Relaxed crystal structures

Lu5Si3B (P63/mcm), relaxed in r2SCAN:
{"group": "P6_3/mcm", "cell": {"a": 8.277, "c": 6.132}, "sites": [["Lu", "4d", "1/3", "2/3", 0], ["Lu", "6g", 0.2385, 0, 0.25], ["Si", "6g", 0.5999, 0, 0.25], ["B", "2b", 0, 0, 0]]}

Zr5Al3B (P63/mcm), relaxed in r2SCAN:
{"group": "P6_3/mcm", "cell": {"a": 8.399, "c": 5.574}, "sites": [["Zr", "4d", "1/3", "2/3", 0], ["Zr", "6g", 0.2365, 0, 0.25], ["Al", "6g", 0.6067, 0, 0.25], ["B", "2b", 0, 0, 0]]}

Hf5Al3B (P63/mcm), relaxed in r2SCAN:
{"group": "P6_3/mcm", "cell": {"a": 8.236, "c": 5.568}, "sites": [["Hf", "4d", "1/3", "2/3", 0], ["Hf", "6g", 0.2362, 0, 0.25], ["Al", "6g", 0.6037, 0, 0.25], ["B", "2b", 0, 0, 0]]}

Th5Sn3B (P63/mcm), relaxed in r2SCAN:
{"group": "P6_3/mcm", "cell": {"a": 9.478, "c": 6.55}, "sites": [["Th", "4d", "1/3", "2/3", 0], ["Th", "6g", 0.2291, 0, 0.25], ["Sn", "6g", 0.6038, 0, 0.25], ["B", "2b", 0, 0, 0]]}

Th5Ge3B (P63/mcm), relaxed in r2SCAN:
{"group": "P6_3/mcm", "cell": {"a": 9.06, "c": 6.425}, "sites": [["Th", "4d", "1/3", "2/3", 0], ["Th", "6g", 0.2389, 0, 0.25], ["Ge", "6g", 0.6083, 0, 0.25], ["B", "2b", 0, 0, 0]]}

Nb5Al3B (P63/mcm), relaxed in r2SCAN:
{"group": "P6_3/mcm", "cell": {"a": 7.884, "c": 5.31}, "sites": [["Nb", "4d", "1/3", "2/3", 0], ["Nb", "6g", 0.2404, 0, 0.25], ["Al", "6g", 0.5972, 0, 0.25], ["B", "2b", 0, 0, 0]]}
